Relaxed structures from a DFT study of HCOOH adsorbed on bare MgO(100)

They can include metastable forms and reference structures, such as a clean host or a free molecule. Learned potentials proposed many of the starting structures, and made any amorphous part.

A slab (CH2Mg48O50), relaxed in r2SCAN+rVV10 with the first 32 atoms held:
101
Lattice="11.8655 0 0 0 11.8655 0 0 0 21" pbc="T T F"
O 1.464 1.476 5
O 4.431 1.476 5
O 7.397 1.476 5
O 10.364 1.476 5
Mg 2.948 2.96 5.04
Mg 5.915 2.96 5.04
Mg 8.881 2.96 5.04
Mg 11.847 2.96 5.04
O 1.464 4.442 5
O 4.431 4.442 5
O 7.397 4.442 5
O 10.364 4.442 5
Mg 2.948 5.926 5.04
Mg 5.915 5.926 5.04
Mg 8.881 5.926 5.04
Mg 11.847 5.926 5.04
O 1.464 7.408 5
O 4.431 7.408 5
O 7.397 7.408 5
O 10.364 7.408 5
Mg 2.948 8.892 5.04
Mg 5.915 8.892 5.04
Mg 8.881 8.892 5.04
Mg 11.847 8.892 5.04
O 1.464 10.375 5
O 4.431 10.375 5
O 7.397 10.375 5
O 10.364 10.375 5
Mg 2.948 11.859 5.04
Mg 5.915 11.859 5.04
Mg 8.881 11.859 5.04
Mg 11.847 11.859 5.04
Mg 1.46 1.468 7.128
Mg 4.429 1.476 7.118
Mg 7.397 1.476 7.117
Mg 10.372 1.468 7.129
O 2.949 2.962 7.118
O 5.915 2.96 7.121
O 8.881 2.959 7.12
O 11.845 2.961 7.12
Mg 1.466 4.443 7.117
Mg 4.431 4.442 7.119
Mg 7.396 4.444 7.118
Mg 10.364 4.443 7.117
O 2.948 5.925 7.12
O 5.915 5.925 7.12
O 8.88 5.925 7.12
O 11.847 5.925 7.12
Mg 1.465 7.411 7.119
Mg 4.43 7.409 7.118
Mg 7.397 7.409 7.119
Mg 10.364 7.411 7.119
O 2.95 8.889 7.117
O 5.915 8.891 7.12
O 8.878 8.89 7.118
O 11.846 8.889 7.119
Mg 1.459 10.381 7.128
Mg 4.429 10.375 7.118
Mg 7.397 10.373 7.117
Mg 10.372 10.38 7.128
O 2.951 11.859 7.119
O 5.915 11.859 7.119
O 8.879 11.861 7.12
O 11.845 11.861 7.136
O 1.475 1.491 9.235
O 4.434 1.476 9.242
O 7.397 1.476 9.244
Mg 2.948 2.958 9.195
Mg 5.912 2.958 9.198
Mg 8.875 2.965 9.188
Mg 11.854 2.963 9.183
O 1.465 4.446 9.241
O 4.431 4.443 9.242
O 7.397 4.443 9.242
O 10.364 4.443 9.245
Mg 2.947 5.927 9.198
Mg 5.913 5.926 9.198
Mg 8.881 5.928 9.198
Mg 11.848 5.928 9.197
O 1.465 7.406 9.241
O 4.431 7.408 9.242
O 7.397 7.408 9.242
O 10.364 7.406 9.242
Mg 2.947 8.893 9.195
Mg 5.913 8.893 9.198
Mg 8.881 8.891 9.195
Mg 11.848 8.895 9.198
O 1.479 10.361 9.226
O 4.434 10.375 9.241
O 7.394 10.375 9.241
O 10.349 10.365 9.235
Mg 2.945 11.857 9.198
Mg 5.912 11.858 9.197
Mg 8.876 11.851 9.183
O 10.349 1.491 9.268
Mg 11.86 11.845 9.315
O 11.859 11.842 11.518
H 10.423 1.402 11.703
C 11.129 0.696 12.158
O 11.092 0.721 13.486
H 11.74 0.073 13.807

A slab (CH2Mg48O50), relaxed in r2SCAN+rVV10 with the first 32 atoms held:
101
Lattice="11.8655 0 0 0 11.8655 0 0 0 21" pbc="T T F"
O 1.464 1.476 5
O 4.431 1.476 5
O 7.397 1.476 5
O 10.364 1.476 5
Mg 2.948 2.96 5.04
Mg 5.915 2.96 5.04
Mg 8.881 2.96 5.04
Mg 11.847 2.96 5.04
O 1.464 4.442 5
O 4.431 4.442 5
O 7.397 4.442 5
O 10.364 4.442 5
Mg 2.948 5.926 5.04
Mg 5.915 5.926 5.04
Mg 8.881 5.926 5.04
Mg 11.847 5.926 5.04
O 1.464 7.408 5
O 4.431 7.408 5
O 7.397 7.408 5
O 10.364 7.408 5
Mg 2.948 8.892 5.04
Mg 5.915 8.892 5.04
Mg 8.881 8.892 5.04
Mg 11.847 8.892 5.04
O 1.464 10.375 5
O 4.431 10.375 5
O 7.397 10.375 5
O 10.364 10.375 5
Mg 2.948 11.859 5.04
Mg 5.915 11.859 5.04
Mg 8.881 11.859 5.04
Mg 11.847 11.859 5.04
Mg 1.464 1.455 7.09
Mg 4.426 1.465 7.138
Mg 7.398 1.475 7.114
Mg 10.37 1.464 7.135
O 2.934 2.952 7.138
O 5.913 2.963 7.118
O 8.884 2.962 7.117
O 11.86 2.954 7.132
Mg 1.466 4.448 7.12
Mg 4.441 4.45 7.11
Mg 7.397 4.443 7.118
Mg 10.354 4.451 7.107
O 2.949 5.922 7.117
O 5.916 5.926 7.116
O 8.879 5.926 7.115
O 11.846 5.922 7.116
Mg 1.465 7.415 7.112
Mg 4.434 7.413 7.116
Mg 7.397 7.411 7.114
Mg 10.361 7.412 7.115
O 2.952 8.887 7.111
O 5.918 8.888 7.113
O 8.877 8.888 7.114
O 11.841 8.886 7.111
Mg 1.466 10.387 7.144
Mg 4.428 10.377 7.125
Mg 7.397 10.373 7.118
Mg 10.365 10.374 7.122
O 5.916 11.86 7.118
O 8.881 11.858 7.119
O 2.939 0.009 7.154
O 11.854 0.006 7.154
O 4.442 1.492 9.233
O 7.402 1.476 9.233
O 10.369 1.489 9.231
Mg 3.025 3.03 9.195
Mg 5.93 2.956 9.199
Mg 8.87 2.956 9.198
Mg 11.776 3.036 9.178
O 7.399 4.442 9.236
O 1.464 4.451 9.242
O 4.446 4.461 9.234
O 10.35 4.46 9.23
Mg 2.949 5.945 9.196
Mg 5.918 5.932 9.198
Mg 8.876 5.931 9.197
Mg 11.847 5.944 9.195
O 1.464 7.403 9.23
O 4.431 7.405 9.233
O 7.397 7.407 9.236
O 10.363 7.404 9.233
Mg 2.947 8.886 9.193
Mg 5.917 8.89 9.197
Mg 8.874 8.888 9.198
Mg 11.848 8.877 9.188
O 1.458 10.346 9.193
O 4.464 10.347 9.219
O 10.33 10.344 9.229
O 7.398 10.375 9.233
Mg 5.927 11.855 9.201
Mg 8.867 11.856 9.201
O 1.484 1.608 9.325
Mg 3.037 11.773 9.374
Mg 11.757 11.754 9.353
H 1.327 1.323 10.246
O 0.428 0.187 11.369
O 2.658 11.828 11.419
C 1.519 11.749 11.931
H 1.455 11.401 12.978
